Relaxed point defects in Zn6As3Br2Cl (Pbam)

Each is one defect in a periodic cell, named by the atoms that it adds and removes. Nearby atoms may have rearranged, and its site needn't be the most stable one. Unless it was free, the lattice is the bulk crystal's, which may come from another functional.

Li in place of one Zn atom (As48Br32Cl16LiZn95, charge -1), relaxed in r2SCAN+rVV10:
192
Lattice="-6.7448 0 8.4089 -6.7448 0 -8.4089 0 -39.7165 0" pbc="T T T"
Zn -8.199 -38.97 -6.298
Br -7.691 -34.614 -6.306
Zn -8.278 -32.155 -6.306
Br -5.536 -31.72 -6.304
Zn -8.4 -25.377 -6.303
Cl -7.763 -21.262 -6.301
Zn -5.096 -20.73 -6.305
Cl -5.791 -18.447 -6.304
Zn -5.154 -14.32 -6.306
Br -7.944 -8.023 -6.316
Zn -5.197 -7.559 -6.315
Zn -8.417 -5.463 -6.316
Br -5.756 -5.124 -6.319
As -5.789 -1.583 -4.34
As -7.665 -38.019 -4.194
Zn -5.454 -37.151 -4.188
Zn -8.887 -35.999 -4.225
As -4.309 -35.055 -4.185
As -8.942 -31.281 -4.206
Zn -4.386 -30.389 -4.209
Zn -7.746 -29.241 -4.205
As -5.57 -28.325 -4.204
As -7.756 -24.512 -4.201
Zn -5.567 -23.629 -4.202
Zn -8.951 -22.467 -4.203
As -4.395 -21.564 -4.203
As -9.153 -18.141 -4.197
Zn -4.594 -17.229 -4.2
Zn -7.986 -16.07 -4.197
As -5.794 -15.189 -4.203
As -7.934 -11.401 -4.212
Zn -5.762 -10.472 -4.217
Zn -9.109 -9.33 -4.22
As -4.556 -8.44 -4.212
As -9.122 -4.675 -4.208
Zn -4.552 -3.579 -4.221
Zn -7.86 -2.663 -4.166
Zn -5.21 -0.953 -2.16
Zn -8.427 -38.88 -2.108
Zn -1.669 -38.891 -2.082
Cl -11.062 -38.337 -2.103
Cl -4.312 -38.347 -2.092
Br -7.691 -34.596 -2.111
Zn -11.719 -34.218 -2.108
Zn -4.976 -34.22 -2.092
Zn -8.29 -32.148 -2.101
Br -5.54 -31.696 -2.094
Br -8.931 -27.862 -2.101
Br -2.186 -27.862 -2.1
Zn -11.659 -27.484 -2.101
Zn -4.915 -27.482 -2.1
Zn -8.402 -25.377 -2.099
Br -11.139 -24.969 -2.099
Br -4.394 -24.968 -2.099
Cl -7.763 -21.264 -2.097
Zn -5.097 -20.73 -2.101
Zn -8.436 -18.97 -2.096
Zn -1.699 -18.97 -2.096
Cl -5.792 -18.448 -2.098
Br -9.148 -14.746 -2.098
Br -2.405 -14.748 -2.1
Zn -5.15 -14.32 -2.101
Zn -8.601 -12.231 -2.109
Zn -1.862 -12.23 -2.112
Br -4.584 -11.851 -2.109
Br -11.328 -11.849 -2.111
Br -7.946 -8.016 -2.102
Zn -5.193 -7.558 -2.108
Zn -8.462 -5.477 -2.095
Zn -1.746 -5.506 -2.135
Br -5.76 -5.11 -2.088
Cl -2.322 -1.449 -2.148
Cl -9.102 -1.431 -2.05
Zn -1.08 -2.703 -0.162
As -7.682 -38.006 -0.024
As -0.918 -38.029 0.004
Zn -12.194 -37.159 -0.014
Zn -5.471 -37.155 -0.008
Zn -8.878 -35.969 -0.025
Zn -2.136 -36.006 0.027
As -11.057 -35.057 -0.016
As -4.307 -35.073 -0.002
As -8.942 -31.283 0.005
As -2.197 -31.281 0.004
Zn -11.131 -30.389 0.007
Zn -4.386 -30.386 0.008
Zn -7.746 -29.243 0.004
Zn -1.001 -29.242 0.003
As -12.315 -28.324 0.003
As -5.571 -28.322 0.004
As -7.757 -24.513 0.004
As -1.012 -24.512 0.003
Zn -12.312 -23.628 0.001
Zn -5.568 -23.629 0.002
Zn -8.951 -22.467 0.002
Zn -2.207 -22.467 0.002
As -11.139 -21.564 0.002
As -4.395 -21.564 0.002
As -9.153 -18.142 0.006
As -2.408 -18.14 0.006
Zn -11.337 -17.229 0.007
Zn -4.594 -17.23 0.009
Zn -7.985 -16.072 0.007
Zn -1.239 -16.07 0.004
As -12.537 -15.188 0
As -5.793 -15.19 0.001
As -7.935 -11.399 -0.006
As -1.19 -11.401 -0.01
Zn -12.509 -10.471 -0.018
Zn -5.763 -10.471 -0.006
Zn -9.109 -9.328 -0.006
Zn -2.365 -9.329 -0.003
As -11.299 -8.442 -0.009
As -4.554 -8.441 -0.005
As -2.38 -4.685 -0.019
As -9.163 -4.631 -0.009
Zn -4.535 -3.73 -0.021
Zn -11.298 -3.599 0.021
Zn -7.907 -2.607 0.019
As -5.726 -1.692 0.021
As -12.528 -1.599 0.119
Zn -8.386 -38.777 2.107
Cl -4.387 -38.254 2.106
Cl -10.976 -38.157 2.097
Br -7.696 -34.613 2.103
Zn -11.703 -34.258 2.103
Zn -4.981 -34.256 2.101
Zn -8.28 -32.162 2.104
Br -5.537 -31.718 2.102
Br -8.932 -27.861 2.105
Br -2.186 -27.86 2.103
Zn -11.66 -27.477 2.104
Zn -4.916 -27.474 2.104
Zn -8.401 -25.377 2.106
Br -11.139 -24.965 2.105
Br -4.393 -24.963 2.106
Cl -7.763 -21.263 2.108
Zn -5.097 -20.73 2.104
Zn -8.437 -18.969 2.108
Zn -1.694 -18.968 2.109
Cl -5.791 -18.447 2.107
Br -9.151 -14.75 2.105
Br -2.404 -14.748 2.105
Zn -5.152 -14.322 2.104
Zn -8.606 -12.237 2.093
Zn -1.855 -12.235 2.094
Br -11.329 -11.852 2.094
Br -4.582 -11.854 2.095
Br -7.957 -7.997 2.095
Zn -5.201 -7.554 2.095
Zn -8.509 -5.458 2.095
Br -5.757 -5.106 2.094
Cl -8.988 -1.387 2.109
Cl -2.439 -1.383 2.141
Zn -4.932 -0.867 2.107
Li -11.303 -0.725 2.089
As -7.685 -38.011 4.24
Zn -5.48 -37.148 4.222
Zn -8.879 -35.974 4.245
As -4.312 -35.069 4.207
As -8.942 -31.284 4.203
Zn -4.386 -30.387 4.198
Zn -7.746 -29.244 4.205
As -5.571 -28.323 4.204
As -7.757 -24.512 4.208
Zn -5.567 -23.629 4.208
Zn -8.952 -22.467 4.206
As -4.395 -21.564 4.206
As -9.154 -18.141 4.21
Zn -4.593 -17.23 4.217
Zn -7.985 -16.071 4.213
As -5.793 -15.189 4.207
As -7.937 -11.401 4.193
Zn -5.766 -10.471 4.185
Zn -9.112 -9.33 4.19
As -4.553 -8.444 4.192
As -9.168 -4.625 4.196
Zn -4.544 -3.743 4.209
Zn -7.903 -2.605 4.208
As -5.72 -1.696 4.188
Br -7.69 -34.599 6.326
Zn -8.291 -32.153 6.309
Br -5.541 -31.696 6.302
Zn -8.403 -25.377 6.31
Cl -7.764 -21.261 6.313
Zn -5.095 -20.729 6.308
Cl -5.789 -18.446 6.309
Zn -5.15 -14.316 6.308
Br -7.949 -8.029 6.287
Zn -5.186 -7.561 6.295
Br -5.764 -5.121 6.269
Zn -5.11 -0.991 6.361
